Relaxed structures: Fm-3m NbC(100) on Cmcm NbB(010)

1 cell of NbC(100) on 1 of NbB(010), with [01-1] along [001]; the film is strained by +4.0% and +0.0% in the plane and −0.5% along its normal. The learned potential PET-MAD placed the film on the substrate, for up to three pairs of terminations. DFT then relaxed up to 6 Å on each side of the interface, with the rest of the substrate held and the rest of the film rigid, and the same atoms of each slab alone.

The interface (6 B, 6 C and 12 Nb atoms), relaxed in r2SCAN+rVV10:
24
Lattice="3.1642 0 0 0 3.2922 0 0 0 38.4" pbc="T T F"
Nb 0.788 3.291 6.986
B 2.37 1.641 7.723
B 0.789 1.645 8.707
Nb 2.374 3.29 9.467
Nb 0.791 1.647 11.284
B 2.373 0 12.038
B 0.791 0 13.064
Nb 2.373 1.646 13.816
Nb 0.791 0 15.649
B 2.373 1.646 16.413
B 0.791 1.646 17.422
Nb 2.373 0 18.202
C 2.373 0 20.296
Nb 0.791 1.647 20.332
C 0.791 1.646 22.49
Nb 2.373 3.291 22.461
C 2.373 0 24.711
Nb 0.791 1.646 24.716
C 0.791 1.645 26.912
Nb 2.373 3.291 26.912
Nb 0.794 1.646 29.1
C 2.375 3.291 29.161
Nb 2.377 0.002 31.208
C 0.796 1.644 31.407

The strained slab of Fm-3m NbC(100) alone (6 C and 6 Nb atoms), relaxed in r2SCAN+rVV10:
12
Lattice="3.1642 0 0 0 3.2922 0 0 0 25.6" pbc="T T F"
C 2.372 3.285 7.235
Nb 0.79 1.639 7.405
C 0.79 1.64 9.458
Nb 2.372 3.285 9.525
Nb 0.791 1.638 11.672
C 2.373 3.284 11.714
C 0.789 1.639 13.915
Nb 2.371 3.285 13.915
Nb 0.792 1.64 16.103
C 2.374 3.285 16.164
Nb 2.375 3.288 18.211
C 0.794 1.639 18.41
